Relaxed structures from a DFT study of these cases:
- a single Ru adatom on bare TaC(100)
- a 2-atom Ru cluster on bare TaC(100)
- a 3-atom Ru cluster on bare TaC(100)
- a 4-atom Ru cluster on bare TaC(100)
- a 5-atom Ru cluster on bare TaC(100)
- a 6-atom Ru cluster on bare TaC(100)

They can include metastable forms and reference structures, such as a clean host or a free molecule. Learned potentials proposed many of the starting structures, and made any amorphous part.

A slab (C52Ru5Ta52), relaxed in RPBE with the first 52 atoms held:
109
Lattice="11.3545 0 0 0 11.3545 0 0 0 25.2" pbc="T T F"
C 0 0 2
Ta 2.184 0.437 2
C 4.367 0.873 2
Ta 6.551 1.31 2
C 8.734 1.747 2
Ta 10.918 2.184 2
C 1.747 2.62 2
Ta 3.93 3.057 2
C 6.114 3.494 2
Ta 8.298 3.93 2
C 10.481 4.367 2
Ta 1.31 4.804 2
C 3.494 5.24 2
Ta 5.677 5.677 2
C 7.861 6.114 2
Ta 10.044 6.551 2
C 0.873 6.987 2
Ta 3.057 7.424 2
C 5.24 7.861 2
Ta 7.424 8.298 2
C 9.608 8.734 2
Ta 0.437 9.171 2
C 2.62 9.608 2
Ta 4.804 10.044 2
C 6.987 10.481 2
Ta 9.171 10.918 2
Ta 0 0 4.227
C 2.184 0.437 4.227
Ta 4.367 0.873 4.227
C 6.551 1.31 4.227
Ta 8.734 1.747 4.227
C 10.918 2.184 4.227
Ta 1.747 2.62 4.227
C 3.93 3.057 4.227
Ta 6.114 3.494 4.227
C 8.298 3.93 4.227
Ta 10.481 4.367 4.227
C 1.31 4.804 4.227
Ta 3.494 5.24 4.227
C 5.677 5.677 4.227
Ta 7.861 6.114 4.227
C 10.044 6.551 4.227
Ta 0.873 6.987 4.227
C 3.057 7.424 4.227
Ta 5.24 7.861 4.227
C 7.424 8.298 4.227
Ta 9.608 8.734 4.227
C 0.437 9.171 4.227
Ta 2.62 9.608 4.227
C 4.804 10.044 4.227
Ta 6.987 10.481 4.227
C 9.171 10.918 4.227
Ta 2.194 0.434 6.416
Ta 10.908 2.188 6.415
Ta 3.939 3.062 6.427
Ta 1.306 4.816 6.437
Ta 3.061 7.422 6.432
Ta 0.434 9.153 6.433
Ta 4.819 10.052 6.445
Ta 9.153 10.922 6.432
C 4.366 0.876 6.505
Ta 6.56 1.319 6.541
C 8.742 1.738 6.522
C 1.749 2.619 6.5
C 6.104 3.491 6.518
Ta 8.291 3.91 6.494
C 10.487 4.362 6.508
C 3.486 5.242 6.512
Ta 5.67 5.68 6.48
C 7.86 6.117 6.458
Ta 10.05 6.545 6.497
C 0.879 6.986 6.512
C 5.235 7.871 6.517
Ta 7.421 8.311 6.503
C 9.612 8.741 6.52
C 2.623 9.609 6.496
C 6.985 10.488 6.529
C 0.004 11.349 6.496
Ta 0.029 0.004 8.59
Ta 4.308 0.85 8.616
Ta 1.758 2.614 8.595
C 8.317 3.948 8.646
Ta 3.451 5.237 8.639
Ta 7.863 6.126 8.622
Ta 0.909 6.994 8.639
Ta 2.605 9.61 8.598
Ta 8.793 1.7 8.733
Ta 6.023 3.465 8.728
Ta 10.565 4.321 8.655
C 5.651 5.678 8.686
C 10.062 6.548 8.71
Ta 5.159 7.912 8.667
C 7.424 8.32 8.7
Ta 9.67 8.805 8.661
Ta 6.974 10.482 8.688
C 2.175 0.436 8.798
C 6.516 1.292 8.761
C 10.929 2.173 8.784
C 3.906 3.052 8.781
C 1.313 4.794 8.821
C 3.051 7.436 8.811
C 0.444 9.175 8.804
C 4.788 10.049 8.805
C 9.196 10.912 8.785
Ru 7.011 1.852 10.595
Ru 8.105 4.246 10.572
Ru 6.091 5.747 10.618
Ru 9.615 6.383 10.626
Ru 7.515 7.825 10.599

A slab (C52Ru5Ta52), relaxed in PBEsol with the first 52 atoms held:
109
Lattice="11.3545 0 0 0 11.3545 0 0 0 25.2" pbc="T T F"
C 0 0 2
Ta 2.184 0.437 2
C 4.367 0.873 2
Ta 6.551 1.31 2
C 8.734 1.747 2
Ta 10.918 2.184 2
C 1.747 2.62 2
Ta 3.93 3.057 2
C 6.114 3.494 2
Ta 8.298 3.93 2
C 10.481 4.367 2
Ta 1.31 4.804 2
C 3.494 5.24 2
Ta 5.677 5.677 2
C 7.861 6.114 2
Ta 10.044 6.551 2
C 0.873 6.987 2
Ta 3.057 7.424 2
C 5.24 7.861 2
Ta 7.424 8.298 2
C 9.608 8.734 2
Ta 0.437 9.171 2
C 2.62 9.608 2
Ta 4.804 10.044 2
C 6.987 10.481 2
Ta 9.171 10.918 2
Ta 0 0 4.227
C 2.184 0.437 4.227
Ta 4.367 0.873 4.227
C 6.551 1.31 4.227
Ta 8.734 1.747 4.227
C 10.918 2.184 4.227
Ta 1.747 2.62 4.227
C 3.93 3.057 4.227
Ta 6.114 3.494 4.227
C 8.298 3.93 4.227
Ta 10.481 4.367 4.227
C 1.31 4.804 4.227
Ta 3.494 5.24 4.227
C 5.677 5.677 4.227
Ta 7.861 6.114 4.227
C 10.044 6.551 4.227
Ta 0.873 6.987 4.227
C 3.057 7.424 4.227
Ta 5.24 7.861 4.227
C 7.424 8.298 4.227
Ta 9.608 8.734 4.227
C 0.437 9.171 4.227
Ta 2.62 9.608 4.227
C 4.804 10.044 4.227
Ta 6.987 10.481 4.227
C 9.171 10.918 4.227
Ta 2.193 0.434 6.377
Ta 10.909 2.188 6.378
Ta 3.936 3.063 6.387
Ta 8.293 3.906 6.446
Ta 1.304 4.817 6.395
Ta 5.667 5.681 6.434
C 7.86 6.118 6.404
Ta 3.06 7.42 6.393
Ta 0.433 9.151 6.392
Ta 4.82 10.052 6.402
Ta 9.151 10.922 6.395
C 4.364 0.877 6.461
Ta 6.561 1.319 6.49
C 8.742 1.737 6.474
C 1.748 2.619 6.456
C 6.103 3.492 6.468
C 10.488 4.363 6.463
C 3.483 5.242 6.467
Ta 10.052 6.547 6.452
C 0.88 6.986 6.468
C 5.235 7.872 6.472
Ta 7.419 8.314 6.456
C 9.611 8.741 6.473
C 2.624 9.608 6.453
C 6.985 10.489 6.484
C 0.003 11.347 6.453
Ta 0.029 0.004 8.514
Ta 4.309 0.851 8.537
Ta 1.758 2.614 8.518
Ta 7.862 6.126 8.522
Ta 2.605 9.61 8.521
Ta 8.798 1.697 8.642
Ta 6.016 3.466 8.634
C 8.318 3.951 8.567
Ta 10.567 4.321 8.573
Ta 3.449 5.236 8.558
C 5.647 5.678 8.606
C 10.061 6.546 8.639
Ta 0.908 6.995 8.558
Ta 5.158 7.913 8.583
C 7.423 8.322 8.628
Ta 9.669 8.806 8.577
Ta 6.974 10.484 8.601
C 2.175 0.437 8.702
C 6.514 1.291 8.687
C 10.928 2.174 8.695
C 3.905 3.053 8.692
C 1.313 4.794 8.725
C 3.051 7.436 8.719
C 0.443 9.175 8.711
C 4.787 10.049 8.711
C 9.196 10.912 8.698
Ru 7.039 1.907 10.465
Ru 8.079 4.273 10.453
Ru 6.117 5.747 10.495
Ru 9.566 6.359 10.511
Ru 7.517 7.776 10.482

A slab (C52Ru5Ta52, net moment 1.7 μB), relaxed in RPBE with the first 52 atoms held:
109
Lattice="11.3545 0 0 0 11.3545 0 0 0 25.2" pbc="T T F"
C 0 0 2
Ta 2.184 0.437 2
C 4.367 0.873 2
Ta 6.551 1.31 2
C 8.734 1.747 2
Ta 10.918 2.184 2
C 1.747 2.62 2
Ta 3.93 3.057 2
C 6.114 3.494 2
Ta 8.298 3.93 2
C 10.481 4.367 2
Ta 1.31 4.804 2
C 3.494 5.24 2
Ta 5.677 5.677 2
C 7.861 6.114 2
Ta 10.044 6.551 2
C 0.873 6.987 2
Ta 3.057 7.424 2
C 5.24 7.861 2
Ta 7.424 8.298 2
C 9.608 8.734 2
Ta 0.437 9.171 2
C 2.62 9.608 2
Ta 4.804 10.044 2
C 6.987 10.481 2
Ta 9.171 10.918 2
Ta 0 0 4.227
C 2.184 0.437 4.227
Ta 4.367 0.873 4.227
C 6.551 1.31 4.227
Ta 8.734 1.747 4.227
C 10.918 2.184 4.227
Ta 1.747 2.62 4.227
C 3.93 3.057 4.227
Ta 6.114 3.494 4.227
C 8.298 3.93 4.227
Ta 10.481 4.367 4.227
C 1.31 4.804 4.227
Ta 3.494 5.24 4.227
C 5.677 5.677 4.227
Ta 7.861 6.114 4.227
C 10.044 6.551 4.227
Ta 0.873 6.987 4.227
C 3.057 7.424 4.227
Ta 5.24 7.861 4.227
C 7.424 8.298 4.227
Ta 9.608 8.734 4.227
C 0.437 9.171 4.227
Ta 2.62 9.608 4.227
C 4.804 10.044 4.227
Ta 6.987 10.481 4.227
C 9.171 10.918 4.227
Ta 2.183 0.437 6.41
Ta 6.561 1.32 6.421
Ta 10.902 2.19 6.427
Ta 3.937 3.073 6.427
Ta 1.301 4.814 6.421
Ta 3.067 7.414 6.421
Ta 0.43 9.155 6.427
Ta 4.82 10.038 6.427
Ta 9.161 10.908 6.421
C 4.367 0.876 6.502
C 8.734 1.742 6.529
C 1.744 2.62 6.502
C 6.107 3.488 6.532
Ta 8.294 3.936 6.538
C 10.486 4.36 6.532
C 3.489 5.24 6.529
Ta 5.683 5.681 6.538
C 7.861 6.114 6.474
Ta 10.039 6.547 6.538
C 0.878 6.987 6.529
C 5.235 7.868 6.532
Ta 7.428 8.292 6.538
C 9.614 8.74 6.532
C 2.623 9.607 6.502
C 6.987 10.486 6.529
C 0 11.351 6.502
Ta 0.01 0.011 8.594
Ta 4.357 0.862 8.594
Ta 1.758 2.61 8.594
Ta 2.609 9.618 8.594
Ta 8.742 1.723 8.667
Ta 6.071 3.434 8.729
C 8.3 3.91 8.655
Ta 10.541 4.324 8.729
Ta 3.47 5.233 8.667
C 5.657 5.675 8.655
Ta 7.861 6.114 8.679
C 10.065 6.553 8.655
Ta 0.897 6.995 8.667
Ta 5.181 7.904 8.729
C 7.421 8.318 8.655
Ta 9.651 8.794 8.729
Ta 6.98 10.505 8.667
C 2.183 0.437 8.78
C 6.537 1.302 8.803
C 10.931 2.175 8.786
C 3.921 3.044 8.786
C 1.318 4.79 8.803
C 3.049 7.438 8.802
C 0.446 9.184 8.786
C 4.79 10.053 8.786
C 9.185 10.925 8.802
Ru 8.24 4.235 10.598
Ru 5.981 5.734 10.598
Ru 9.739 6.494 10.598
Ru 7.481 7.993 10.597
Ru 7.861 6.114 12.219

A slab (C52Ru5Ta52, net moment 0.3 μB), relaxed in PBEsol with the first 52 atoms held:
109
Lattice="11.3545 0 0 0 11.3545 0 0 0 25.2" pbc="T T F"
C 0 0 2
Ta 2.184 0.437 2
C 4.367 0.873 2
Ta 6.551 1.31 2
C 8.734 1.747 2
Ta 10.918 2.184 2
C 1.747 2.62 2
Ta 3.93 3.057 2
C 6.114 3.494 2
Ta 8.298 3.93 2
C 10.481 4.367 2
Ta 1.31 4.804 2
C 3.494 5.24 2
Ta 5.677 5.677 2
C 7.861 6.114 2
Ta 10.044 6.551 2
C 0.873 6.987 2
Ta 3.057 7.424 2
C 5.24 7.861 2
Ta 7.424 8.298 2
C 9.608 8.734 2
Ta 0.437 9.171 2
C 2.62 9.608 2
Ta 4.804 10.044 2
C 6.987 10.481 2
Ta 9.171 10.918 2
Ta 0 0 4.227
C 2.184 0.437 4.227
Ta 4.367 0.873 4.227
C 6.551 1.31 4.227
Ta 8.734 1.747 4.227
C 10.918 2.184 4.227
Ta 1.747 2.62 4.227
C 3.93 3.057 4.227
Ta 6.114 3.494 4.227
C 8.298 3.93 4.227
Ta 10.481 4.367 4.227
C 1.31 4.804 4.227
Ta 3.494 5.24 4.227
C 5.677 5.677 4.227
Ta 7.861 6.114 4.227
C 10.044 6.551 4.227
Ta 0.873 6.987 4.227
C 3.057 7.424 4.227
Ta 5.24 7.861 4.227
C 7.424 8.298 4.227
Ta 9.608 8.734 4.227
C 0.437 9.171 4.227
Ta 2.62 9.608 4.227
C 4.804 10.044 4.227
Ta 6.987 10.481 4.227
C 9.171 10.918 4.227
Ta 2.183 0.437 6.374
Ta 6.562 1.319 6.386
Ta 10.9 2.189 6.39
Ta 3.936 3.074 6.39
Ta 1.301 4.815 6.386
C 7.861 6.114 6.418
Ta 3.066 7.412 6.386
Ta 0.431 9.153 6.39
Ta 4.821 10.038 6.39
Ta 9.159 10.909 6.386
C 4.368 0.878 6.457
C 8.734 1.742 6.482
C 1.742 2.621 6.457
C 6.106 3.488 6.482
Ta 8.294 3.934 6.483
C 10.487 4.359 6.482
C 3.489 5.241 6.482
Ta 5.681 5.681 6.483
Ta 10.04 6.547 6.483
C 0.878 6.987 6.482
C 5.234 7.869 6.482
Ta 7.428 8.293 6.483
C 9.615 8.74 6.482
C 2.625 9.607 6.457
C 6.988 10.486 6.482
C -0.001 11.35 6.457
Ta 0.009 0.011 8.518
Ta 4.358 0.862 8.518
Ta 1.758 2.611 8.518
Ta 2.609 9.616 8.518
Ta 8.74 1.727 8.585
Ta 6.072 3.434 8.636
C 8.3 3.909 8.575
Ta 10.54 4.325 8.636
Ta 3.474 5.234 8.585
C 5.656 5.675 8.575
Ta 7.861 6.114 8.578
C 10.065 6.553 8.575
Ta 0.893 6.994 8.585
Ta 5.181 7.903 8.636
C 7.421 8.318 8.575
Ta 9.649 8.793 8.636
Ta 6.981 10.501 8.585
C 2.183 0.437 8.688
C 6.537 1.303 8.71
C 10.93 2.177 8.696
C 3.924 3.045 8.696
C 1.317 4.79 8.71
C 3.05 7.438 8.71
C 0.443 9.183 8.696
C 4.791 10.05 8.696
C 9.185 10.925 8.71
Ru 8.232 4.266 10.476
Ru 6.014 5.743 10.476
Ru 9.708 6.484 10.476
Ru 7.491 7.961 10.476
Ru 7.861 6.114 12.056

A slab (C52Ru6Ta52, net moment 0.6 μB), relaxed in r2SCAN+rVV10 with the first 52 atoms held:
110
Lattice="11.3545 0 0 0 11.3545 0 0 0 25.2" pbc="T T F"
C 0 0 2
Ta 2.184 0.437 2
C 4.367 0.873 2
Ta 6.551 1.31 2
C 8.734 1.747 2
Ta 10.918 2.184 2
C 1.747 2.62 2
Ta 3.93 3.057 2
C 6.114 3.494 2
Ta 8.298 3.93 2
C 10.481 4.367 2
Ta 1.31 4.804 2
C 3.494 5.24 2
Ta 5.677 5.677 2
C 7.861 6.114 2
Ta 10.044 6.551 2
C 0.873 6.987 2
Ta 3.057 7.424 2
C 5.24 7.861 2
Ta 7.424 8.298 2
C 9.608 8.734 2
Ta 0.437 9.171 2
C 2.62 9.608 2
Ta 4.804 10.044 2
C 6.987 10.481 2
Ta 9.171 10.918 2
Ta 0 0 4.227
C 2.184 0.437 4.227
Ta 4.367 0.873 4.227
C 6.551 1.31 4.227
Ta 8.734 1.747 4.227
C 10.918 2.184 4.227
Ta 1.747 2.62 4.227
C 3.93 3.057 4.227
Ta 6.114 3.494 4.227
C 8.298 3.93 4.227
Ta 10.481 4.367 4.227
C 1.31 4.804 4.227
Ta 3.494 5.24 4.227
C 5.677 5.677 4.227
Ta 7.861 6.114 4.227
C 10.044 6.551 4.227
Ta 0.873 6.987 4.227
C 3.057 7.424 4.227
Ta 5.24 7.861 4.227
C 7.424 8.298 4.227
Ta 9.608 8.734 4.227
C 0.437 9.171 4.227
Ta 2.62 9.608 4.227
C 4.804 10.044 4.227
Ta 6.987 10.481 4.227
C 9.171 10.918 4.227
Ta 2.2 0.425 6.419
Ta 6.551 1.31 6.412
Ta 10.902 2.196 6.419
C 1.75 2.626 6.422
Ta 8.3 3.925 6.397
Ta 5.663 5.665 6.396
Ta 10.062 6.561 6.41
Ta 3.039 7.415 6.41
Ta 7.439 8.31 6.396
Ta 4.802 10.049 6.398
C 11.351 11.348 6.422
C 4.379 0.869 6.48
C 8.723 1.751 6.479
Ta 3.93 3.054 6.479
C 6.116 3.495 6.482
C 10.476 4.38 6.481
Ta 1.31 4.812 6.486
C 3.497 5.241 6.499
C 7.86 6.119 6.471
C 0.874 6.987 6.497
C 5.242 7.856 6.47
C 9.605 8.734 6.498
Ta 0.438 9.162 6.485
C 2.626 9.595 6.48
C 6.986 10.48 6.482
Ta 9.171 10.921 6.478
Ta 7.84 6.108 8.543
Ta 5.263 7.867 8.543
Ta 0.003 0.002 8.565
C 2.198 0.426 8.561
Ta 4.434 0.833 8.607
Ta 8.669 1.789 8.607
C 10.904 2.195 8.561
Ta 1.744 2.617 8.566
Ta 6.141 3.5 8.573
Ta 10.406 4.414 8.604
Ta 3.55 5.313 8.615
Ta 0.874 6.988 8.621
Ta 9.552 8.663 8.615
Ta 2.697 9.562 8.605
Ta 6.961 10.476 8.574
C 3.944 3.055 8.685
C 8.288 3.941 8.744
C 1.304 4.814 8.686
C 5.68 5.681 8.729
C 7.422 8.294 8.729
C 0.444 9.16 8.685
C 4.814 10.034 8.745
C 9.158 10.919 8.685
C 6.55 1.31 8.753
C 10.034 6.556 8.756
C 3.07 7.419 8.756
Ru 1.905 0.625 10.483
Ru 11.196 1.993 10.483
Ru 3.362 2.816 10.56
Ru 1.282 4.189 10.554
Ru 0.468 9.785 10.551
Ru 9.737 11.164 10.559

A slab (C52Ru6Ta52, net moment 3.2 μB), relaxed in r2SCAN+rVV10 with the first 52 atoms held:
110
Lattice="11.3545 0 0 0 11.3545 0 0 0 25.2" pbc="T T F"
C 0 0 2
Ta 2.184 0.437 2
C 4.367 0.873 2
Ta 6.551 1.31 2
C 8.734 1.747 2
Ta 10.918 2.184 2
C 1.747 2.62 2
Ta 3.93 3.057 2
C 6.114 3.494 2
Ta 8.298 3.93 2
C 10.481 4.367 2
Ta 1.31 4.804 2
C 3.494 5.24 2
Ta 5.677 5.677 2
C 7.861 6.114 2
Ta 10.044 6.551 2
C 0.873 6.987 2
Ta 3.057 7.424 2
C 5.24 7.861 2
Ta 7.424 8.298 2
C 9.608 8.734 2
Ta 0.437 9.171 2
C 2.62 9.608 2
Ta 4.804 10.044 2
C 6.987 10.481 2
Ta 9.171 10.918 2
Ta 0 0 4.227
C 2.184 0.437 4.227
Ta 4.367 0.873 4.227
C 6.551 1.31 4.227
Ta 8.734 1.747 4.227
C 10.918 2.184 4.227
Ta 1.747 2.62 4.227
C 3.93 3.057 4.227
Ta 6.114 3.494 4.227
C 8.298 3.93 4.227
Ta 10.481 4.367 4.227
C 1.31 4.804 4.227
Ta 3.494 5.24 4.227
C 5.677 5.677 4.227
Ta 7.861 6.114 4.227
C 10.044 6.551 4.227
Ta 0.873 6.987 4.227
C 3.057 7.424 4.227
Ta 5.24 7.861 4.227
C 7.424 8.298 4.227
Ta 9.608 8.734 4.227
C 0.437 9.171 4.227
Ta 2.62 9.608 4.227
C 4.804 10.044 4.227
Ta 6.987 10.481 4.227
C 9.171 10.918 4.227
Ta 2.2 0.435 6.382
Ta 10.904 2.192 6.375
Ta 3.942 3.068 6.391
Ta 1.297 4.818 6.386
C 7.858 6.114 6.444
Ta 3.068 7.423 6.385
Ta 0.427 9.147 6.389
Ta 4.828 10.047 6.403
Ta 9.15 10.917 6.395
C 4.365 0.878 6.481
Ta 6.562 1.321 6.507
C 8.744 1.74 6.498
C 1.748 2.621 6.477
C 6.104 3.493 6.485
Ta 8.288 3.92 6.49
C 10.487 4.359 6.498
C 3.483 5.244 6.493
Ta 5.684 5.689 6.478
Ta 10.032 6.545 6.499
C 0.878 6.987 6.494
C 5.235 7.871 6.502
Ta 7.428 8.298 6.507
C 9.614 8.739 6.503
C 2.625 9.608 6.474
C 6.989 10.483 6.509
C 0.003 11.348 6.473
Ta 0.029 0.001 8.533
Ta 1.756 2.618 8.539
Ta 2.611 9.607 8.539
Ta 4.312 0.854 8.563
C 8.316 3.94 8.59
Ta 10.553 4.339 8.647
Ta 3.457 5.238 8.594
C 5.645 5.671 8.587
Ta 7.857 6.119 8.624
C 10.068 6.547 8.591
Ta 0.896 6.994 8.598
C 7.421 8.327 8.608
Ta 6.975 10.482 8.642
C 2.177 0.435 8.72
C 6.521 1.296 8.675
Ta 8.802 1.708 8.679
C 10.932 2.174 8.714
C 3.904 3.053 8.707
Ta 6.021 3.479 8.682
C 1.317 4.793 8.731
C 3.045 7.438 8.723
Ta 5.179 7.89 8.669
Ta 9.657 8.783 8.666
C 0.446 9.179 8.715
C 4.788 10.046 8.731
C 9.201 10.912 8.714
Ru 6.978 1.81 10.502
Ru 8.064 4.114 10.538
Ru 5.971 5.777 10.529
Ru 9.706 6.415 10.509
Ru 7.5 7.955 10.524
Ru 7.87 6.022 12.08

A slab (C52Ru6Ta52), relaxed in RPBE with the first 52 atoms held:
110
Lattice="11.3545 0 0 0 11.3545 0 0 0 25.2" pbc="T T F"
C 0 0 2
Ta 2.184 0.437 2
C 4.367 0.873 2
Ta 6.551 1.31 2
C 8.734 1.747 2
Ta 10.918 2.184 2
C 1.747 2.62 2
Ta 3.93 3.057 2
C 6.114 3.494 2
Ta 8.298 3.93 2
C 10.481 4.367 2
Ta 1.31 4.804 2
C 3.494 5.24 2
Ta 5.677 5.677 2
C 7.861 6.114 2
Ta 10.044 6.551 2
C 0.873 6.987 2
Ta 3.057 7.424 2
C 5.24 7.861 2
Ta 7.424 8.298 2
C 9.608 8.734 2
Ta 0.437 9.171 2
C 2.62 9.608 2
Ta 4.804 10.044 2
C 6.987 10.481 2
Ta 9.171 10.918 2
Ta 0 0 4.227
C 2.184 0.437 4.227
Ta 4.367 0.873 4.227
C 6.551 1.31 4.227
Ta 8.734 1.747 4.227
C 10.918 2.184 4.227
Ta 1.747 2.62 4.227
C 3.93 3.057 4.227
Ta 6.114 3.494 4.227
C 8.298 3.93 4.227
Ta 10.481 4.367 4.227
C 1.31 4.804 4.227
Ta 3.494 5.24 4.227
C 5.677 5.677 4.227
Ta 7.861 6.114 4.227
C 10.044 6.551 4.227
Ta 0.873 6.987 4.227
C 3.057 7.424 4.227
Ta 5.24 7.861 4.227
C 7.424 8.298 4.227
Ta 9.608 8.734 4.227
C 0.437 9.171 4.227
Ta 2.62 9.608 4.227
C 4.804 10.044 4.227
Ta 6.987 10.481 4.227
C 9.171 10.918 4.227
Ta 2.198 0.425 6.447
Ta 6.551 1.31 6.449
Ta 10.903 2.195 6.447
Ta 8.298 3.926 6.431
Ta 5.666 5.666 6.429
Ta 10.061 6.558 6.442
Ta 3.04 7.416 6.442
Ta 7.435 8.309 6.429
Ta 4.803 10.048 6.431
C 4.377 0.869 6.511
C 8.724 1.751 6.511
C 1.751 2.626 6.456
Ta 3.933 3.053 6.51
C 6.115 3.494 6.512
C 10.476 4.379 6.512
Ta 1.308 4.813 6.517
C 3.496 5.241 6.527
C 7.859 6.119 6.497
C 0.873 6.987 6.53
C 5.242 7.855 6.497
C 9.605 8.734 6.527
Ta 0.438 9.161 6.517
C 2.625 9.595 6.512
C 6.986 10.48 6.512
Ta 9.168 10.921 6.509
C 11.351 11.348 6.456
Ta 0 0 8.625
C 2.197 0.426 8.619
C 10.904 2.194 8.618
Ta 1.746 2.62 8.625
Ta 6.139 3.5 8.635
Ta 7.841 6.11 8.597
Ta 5.26 7.864 8.597
Ta 6.963 10.475 8.635
Ta 4.43 0.833 8.667
Ta 8.671 1.787 8.667
Ta 10.411 4.413 8.665
Ta 3.55 5.311 8.667
Ta 0.873 6.987 8.688
Ta 9.551 8.664 8.666
Ta 2.69 9.562 8.665
C 6.551 1.31 8.822
C 3.941 3.056 8.752
C 8.288 3.941 8.812
C 1.305 4.812 8.754
C 5.681 5.681 8.8
C 10.03 6.555 8.822
C 3.071 7.42 8.821
C 7.42 8.293 8.8
C 0.441 9.162 8.754
C 4.813 10.033 8.812
C 9.16 10.919 8.751
Ru 1.931 0.608 10.563
Ru 11.169 2.013 10.563
Ru 3.391 2.813 10.648
Ru 1.278 4.209 10.644
Ru 0.469 9.764 10.644
Ru 9.71 11.159 10.648

A slab (C52Ru6Ta52), relaxed in PBEsol with the first 52 atoms held:
110
Lattice="11.3545 0 0 0 11.3545 0 0 0 25.2" pbc="T T F"
C 0 0 2
Ta 2.184 0.437 2
C 4.367 0.873 2
Ta 6.551 1.31 2
C 8.734 1.747 2
Ta 10.918 2.184 2
C 1.747 2.62 2
Ta 3.93 3.057 2
C 6.114 3.494 2
Ta 8.298 3.93 2
C 10.481 4.367 2
Ta 1.31 4.804 2
C 3.494 5.24 2
Ta 5.677 5.677 2
C 7.861 6.114 2
Ta 10.044 6.551 2
C 0.873 6.987 2
Ta 3.057 7.424 2
C 5.24 7.861 2
Ta 7.424 8.298 2
C 9.608 8.734 2
Ta 0.437 9.171 2
C 2.62 9.608 2
Ta 4.804 10.044 2
C 6.987 10.481 2
Ta 9.171 10.918 2
Ta 0 0 4.227
C 2.184 0.437 4.227
Ta 4.367 0.873 4.227
C 6.551 1.31 4.227
Ta 8.734 1.747 4.227
C 10.918 2.184 4.227
Ta 1.747 2.62 4.227
C 3.93 3.057 4.227
Ta 6.114 3.494 4.227
C 8.298 3.93 4.227
Ta 10.481 4.367 4.227
C 1.31 4.804 4.227
Ta 3.494 5.24 4.227
C 5.677 5.677 4.227
Ta 7.861 6.114 4.227
C 10.044 6.551 4.227
Ta 0.873 6.987 4.227
C 3.057 7.424 4.227
Ta 5.24 7.861 4.227
C 7.424 8.298 4.227
Ta 9.608 8.734 4.227
C 0.437 9.171 4.227
Ta 2.62 9.608 4.227
C 4.804 10.044 4.227
Ta 6.987 10.481 4.227
C 9.171 10.918 4.227
Ta 2.203 0.421 6.399
Ta 6.55 1.31 6.408
Ta 10.898 2.199 6.399
C 1.75 2.626 6.401
Ta 8.298 3.925 6.392
Ta 5.666 5.663 6.389
Ta 10.064 6.56 6.403
Ta 3.037 7.414 6.402
Ta 7.434 8.311 6.389
Ta 4.803 10.049 6.392
C 11.35 11.348 6.401
C 4.38 0.869 6.469
C 8.721 1.75 6.469
Ta 3.935 3.052 6.461
C 6.117 3.493 6.47
C 10.475 4.382 6.47
Ta 1.307 4.815 6.467
C 3.496 5.239 6.482
C 7.86 6.12 6.454
C 0.873 6.987 6.488
C 5.24 7.854 6.455
C 9.604 8.735 6.481
Ta 0.439 9.159 6.467
C 2.626 9.592 6.47
C 6.984 10.482 6.47
Ta 9.166 10.922 6.461
Ta 0.005 0.006 8.523
C 2.2 0.424 8.537
C 10.9 2.195 8.537
Ta 1.741 2.613 8.523
Ta 7.841 6.11 8.521
Ta 5.26 7.864 8.521
Ta 4.43 0.834 8.589
Ta 8.671 1.786 8.59
Ta 6.137 3.5 8.56
Ta 10.411 4.413 8.588
Ta 3.549 5.31 8.582
Ta 0.873 6.987 8.61
Ta 9.552 8.664 8.582
Ta 2.689 9.56 8.588
Ta 6.964 10.475 8.559
C 6.55 1.31 8.729
C 3.938 3.056 8.67
C 8.288 3.94 8.722
C 1.306 4.812 8.674
C 5.68 5.68 8.707
C 10.03 6.556 8.73
C 3.071 7.418 8.729
C 7.42 8.295 8.707
C 0.44 9.162 8.675
C 4.813 10.034 8.722
C 9.162 10.918 8.671
Ru 1.902 0.627 10.439
Ru 11.198 1.993 10.438
Ru 3.351 2.785 10.518
Ru 1.267 4.16 10.515
Ru 0.478 9.812 10.516
Ru 9.75 11.188 10.519
